Relaxed structures from a DFT study of interstitial F in amorphous In-Ga oxide (In:Ga = 1:1)

They can include metastable forms and reference structures, such as a clean host or a free molecule. Learned potentials proposed many of the starting structures, and made any amorphous part.

A periodic cell (FGa36In36O108, charge -1), relaxed in r2SCAN:
181
Lattice="13.2311 0 0 0 13.2311 0 0 0 13.2311" pbc="T T T"
O 8.259 9.687 0.023
In 3.041 0.718 0.09
Ga 0.866 3.425 0.084
O 6.642 3.987 0.149
O 3.184 11.774 0.051
O 6.882 6.851 0.217
In 11.283 1.099 0.313
O 9.09 5.053 0.339
In 4.821 10.601 0.468
O 4.236 8.586 0.844
In 10.95 4.319 0.856
O 1.852 4.629 1.025
O 12.518 5.572 0.954
O 12.769 2.585 1.064
O 9.349 11.835 1.123
O 4.553 5.784 1.24
Ga 0.247 9.142 1.24
O 1.768 7.611 1.327
Ga 7.586 5.198 1.361
O 6.29 11.638 1.452
O 12.322 13.071 1.526
In 5.988 2.511 1.562
O 11.869 10.117 1.695
O 1.988 0.778 1.885
O 9.799 1.365 1.908
Ga 3.393 4.635 2.043
In 5.616 7.468 1.959
In 7.915 10.396 1.982
O 4.071 2.953 2.296
Ga 2.975 8.84 2.325
O 1.545 10.015 2.254
In 0.72 6.034 2.42
O 4.216 0.078 2.552
Ga 9.362 12.918 2.599
O 7.183 3.872 2.723
O 4.018 10.437 2.704
Ga 12.113 11.619 2.739
In 2.452 11.922 2.668
In 0.131 1.19 2.802
O 7.159 6.354 2.788
O 12.897 7.981 2.819
Ga 11.068 8.745 2.83
O 10.396 4.084 2.863
O 9.319 9.236 2.86
Ga 5.955 12.732 2.913
O 6.688 1.228 3.103
O 6.623 9.002 3.17
Ga 3.282 1.573 3.286
O 10.35 6.956 3.304
Ga 10.31 2.358 3.402
O 2.473 5.327 3.479
O 7.91 12.11 3.507
O 4.011 7.859 3.635
O 0.455 12.219 3.578
O 10.697 12.342 3.733
In 8.433 7.664 3.927
O 1.625 2.213 4.015
Ga 10.999 5.43 4.021
O 12.83 5.361 4.067
O 11.885 1.796 4.206
Ga 6.651 4.97 4.151
O 11.75 9.856 4.303
In 5.113 9.817 4.401
Ga 0.011 8.657 4.541
O 5.511 11.974 4.638
O 9.226 1.562 4.665
O 4.863 5.059 4.701
Ga 3.412 6.365 4.693
Ga 7.391 1.798 4.77
O 2.666 12.383 4.819
O 4.227 1.578 4.985
O 1.505 7.218 4.979
O 7.73 6.059 5.216
O 1.201 9.831 5.264
Ga 1.054 11.66 5.422
In 10.945 0.282 5.491
O 6.875 3.449 5.492
In 7.491 11.953 5.59
Ga 4.205 13.015 5.558
Ga 1.43 2.769 5.715
O 10.57 4.783 5.682
Ga 0.159 6.041 5.698
O 9.231 8.557 5.656
O 12.269 7.676 5.856
In 4.731 3.386 6.033
O 3.981 9.725 6.148
In 10.688 10.054 6.053
O 12.674 12.368 6.07
O 6.937 0.649 6.157
O 6.793 10.05 6.175
O 0.178 4.01 6.344
O 9.544 11.982 6.373
In 8.612 4.728 6.483
O 3.573 6.803 6.544
In 2.311 8.54 6.517
O 2.75 3.588 6.739
O 1.452 1.36 6.992
In 11.473 3.345 6.985
Ga 8.041 8.819 6.972
O 11.717 1.279 7.271
O 9.425 2.983 7.307
O 1.539 11.587 7.427
O 4.48 12.814 7.36
Ga 0.069 0.215 7.451
O 0.453 6.415 7.508
Ga 12.6 7.984 7.709
In 5.258 9.415 7.69
O 12.013 9.893 7.675
O 6.731 7.99 7.89
O 4.692 2.439 8
O 9.235 9.825 7.957
In 6.113 0.732 8.178
Ga 2.827 2.063 8.192
O 8.714 5.801 8.213
O 1.084 8.893 8.195
Ga 9.046 11.705 8.211
Ga 3.904 6.325 8.313
In 0.89 4.605 8.368
O 5.467 5.302 8.432
O 7.324 12.175 8.47
Ga 0.26 10.758 8.631
O 12.061 4.243 8.85
In 3.154 11.988 8.769
O 7.082 2.519 8.911
Ga 8.902 2.631 8.993
O 11.312 7.62 8.988
O 3.891 8.119 8.953
O 13.055 12.584 9.076
O 2.634 5.384 9.214
Ga 5.749 3.725 9.391
In 7.112 6.535 9.363
O 4.848 10.575 9.366
O 10.38 11.662 9.396
O 2.642 0.654 9.457
O 1.689 2.933 9.477
In 10.63 9.54 9.589
O 9.474 1.016 9.677
In 10.204 5.986 9.671
In 11.393 0.109 10.055
O 9.606 3.83 10.198
In 1.705 8.657 10.167
O 12.822 9.709 10.233
O 1.983 10.884 10.154
O 5.635 0.233 10.283
F 7.835 9.815 10.26
In 6.517 11.521 10.437
O 8.754 7.264 10.567
Ga 4.728 9 10.646
Ga 1.322 1.32 10.687
O 12.681 1.628 10.75
O 6.888 4.798 10.703
O 4.726 3.071 10.792
In 11.786 3.548 10.861
O 5.895 7.543 10.885
In 2.699 4.129 10.971
Ga 8.783 0.562 11.357
O 11.198 5.528 11.436
O 1.289 7.073 11.393
Ga 5.719 1.621 11.498
O 3.182 8.951 11.621
O 0.436 4.339 11.74
O 10.571 10.161 11.695
O 8.057 12.168 11.674
O 7.596 1.877 11.826
O 3.713 5.655 11.849
O 5.698 10.143 11.859
In 8.443 3.835 11.972
In 7.615 8.3 11.956
Ga 12.324 9.782 12.046
Ga 1.854 11.41 11.97
O 1.503 13.209 11.952
O 10.456 13.205 12.011
O 2.146 2.43 12.26
In 5.662 5.558 12.305
In 12.83 6.388 12.283
O 10.556 2.877 12.591
Ga 9.295 11.137 12.638
In 2.891 7.24 12.849
O 0.581 10.462 12.865
O 12.441 8.273 13.102
O 5.051 1.346 13.193

A periodic cell (FGa36In36O108, charge -1), relaxed in HSE06:
181
Lattice="13.2311 0 0 0 13.2311 0 0 0 13.2311" pbc="T T T"
O 8.228 9.668 0.014
O 3.186 11.78 0.045
In 3.041 0.719 0.084
Ga 0.876 3.433 0.083
O 6.633 3.97 0.149
O 6.853 6.835 0.226
In 11.298 1.131 0.311
O 9.063 5.045 0.341
In 4.804 10.598 0.472
O 4.24 8.571 0.842
In 10.93 4.364 0.852
O 12.517 5.581 0.944
O 12.803 2.567 1.058
O 1.839 4.607 1.074
O 9.334 11.799 1.108
Ga 0.236 9.142 1.247
O 4.609 5.728 1.302
O 1.772 7.592 1.318
Ga 7.556 5.2 1.361
O 6.28 11.603 1.469
O 12.329 13.085 1.506
In 5.973 2.516 1.574
O 11.873 10.112 1.718
O 2.006 0.761 1.881
O 9.8 1.342 1.891
In 5.601 7.45 1.982
In 7.908 10.372 1.982
Ga 3.39 4.628 2.069
O 1.56 10.009 2.214
O 4.067 2.942 2.316
Ga 2.971 8.824 2.314
In 0.721 6.028 2.422
O 4.216 0.058 2.568
Ga 9.369 12.892 2.57
O 7.164 3.877 2.717
O 4.007 10.422 2.7
Ga 12.131 11.641 2.703
In 2.457 11.91 2.67
In 0.152 1.196 2.773
O 7.163 6.356 2.797
O 12.903 7.982 2.824
Ga 11.065 8.744 2.85
O 9.303 9.187 2.822
O 10.422 4.071 2.855
Ga 5.957 12.725 2.908
O 6.689 1.222 3.095
O 6.61 8.993 3.181
Ga 3.286 1.555 3.289
O 10.359 6.948 3.335
Ga 10.315 2.339 3.375
O 2.473 5.338 3.495
O 7.921 12.1 3.495
O 3.998 7.85 3.63
O 0.468 12.207 3.559
O 10.706 12.328 3.704
In 8.441 7.644 3.934
O 1.631 2.186 4.021
Ga 11.01 5.413 4.026
O 12.837 5.371 4.073
O 11.889 1.763 4.153
Ga 6.652 4.956 4.159
O 11.724 9.817 4.331
In 5.103 9.817 4.385
Ga 13.226 8.638 4.559
O 5.52 11.96 4.631
O 9.237 1.563 4.652
O 4.87 5.057 4.725
Ga 3.418 6.362 4.705
Ga 7.401 1.787 4.766
O 2.675 12.359 4.818
O 4.23 1.558 4.985
O 1.492 7.217 5.006
O 7.749 6.032 5.211
O 1.19 9.823 5.252
In 10.96 0.267 5.447
Ga 1.061 11.65 5.415
O 6.869 3.429 5.481
In 7.502 11.949 5.567
Ga 4.214 12.998 5.554
Ga 1.434 2.761 5.715
O 10.584 4.777 5.688
Ga 0.158 6.034 5.714
O 9.191 8.576 5.661
O 12.265 7.661 5.879
In 4.738 3.359 6.015
O 3.999 9.684 6.131
In 10.67 10.033 6.064
O 12.697 12.381 6.054
O 6.951 0.631 6.15
O 6.794 10.085 6.217
O 0.191 4.004 6.347
O 9.55 11.97 6.356
In 8.638 4.757 6.503
In 2.305 8.55 6.507
O 3.549 6.8 6.553
O 2.768 3.558 6.729
O 1.445 1.363 6.997
In 11.478 3.352 6.995
Ga 8.028 8.851 6.996
O 11.704 1.292 7.198
O 9.431 3.028 7.336
Ga 0.042 0.247 7.429
O 1.562 11.546 7.424
O 4.483 12.819 7.358
O 0.409 6.384 7.533
Ga 12.591 7.967 7.725
In 5.249 9.413 7.691
O 12.012 9.895 7.667
O 6.726 8.001 7.901
O 4.707 2.438 7.99
O 9.24 9.841 7.971
In 6.12 0.734 8.177
Ga 2.84 2.063 8.183
O 8.697 5.816 8.238
O 1.076 8.871 8.185
Ga 9.053 11.725 8.197
Ga 3.89 6.335 8.319
In 0.893 4.593 8.378
O 5.45 5.316 8.466
O 7.35 12.213 8.503
Ga 0.262 10.771 8.605
In 3.15 11.998 8.761
O 7.086 2.522 8.919
O 12.093 4.184 8.855
O 3.882 8.13 8.948
Ga 8.904 2.656 9.013
O 11.281 7.648 8.998
O 13.041 12.597 9.037
O 2.626 5.39 9.226
O 2.642 0.657 9.44
Ga 5.749 3.724 9.392
In 7.078 6.539 9.376
O 4.853 10.583 9.351
O 10.39 11.699 9.378
O 1.722 2.941 9.477
In 10.678 9.596 9.564
O 9.506 1.053 9.69
In 10.162 6.029 9.707
In 11.411 0.125 10.068
In 1.712 8.687 10.147
O 9.596 3.857 10.224
O 12.83 9.739 10.219
O 1.992 10.899 10.152
O 5.646 0.243 10.287
F 7.782 9.797 10.27
In 6.517 11.537 10.441
O 8.69 7.213 10.614
Ga 4.729 9.034 10.643
Ga 1.338 1.339 10.681
O 12.699 1.646 10.728
O 6.857 4.802 10.723
O 4.727 3.07 10.789
In 11.793 3.566 10.867
O 5.866 7.562 10.897
In 2.714 4.131 10.97
Ga 8.803 0.567 11.353
O 11.231 5.557 11.404
O 1.275 7.119 11.379
Ga 5.725 1.624 11.505
O 3.177 8.968 11.603
O 0.446 4.354 11.749
O 10.576 10.169 11.68
O 8.088 12.166 11.65
O 7.607 1.876 11.822
O 3.682 5.637 11.928
O 5.663 10.193 11.857
O 1.533 13.225 11.937
O 10.482 0.024 12.008
In 8.416 3.843 11.973
In 7.58 8.275 11.971
Ga 12.331 9.791 12.036
Ga 1.854 11.423 11.968
O 2.153 2.443 12.258
In 5.637 5.539 12.332
In 12.844 6.398 12.282
O 10.595 2.917 12.605
Ga 9.271 11.099 12.628
In 2.867 7.284 12.817
O 0.567 10.491 12.853
O 12.457 8.286 13.091
O 5.043 1.355 13.195
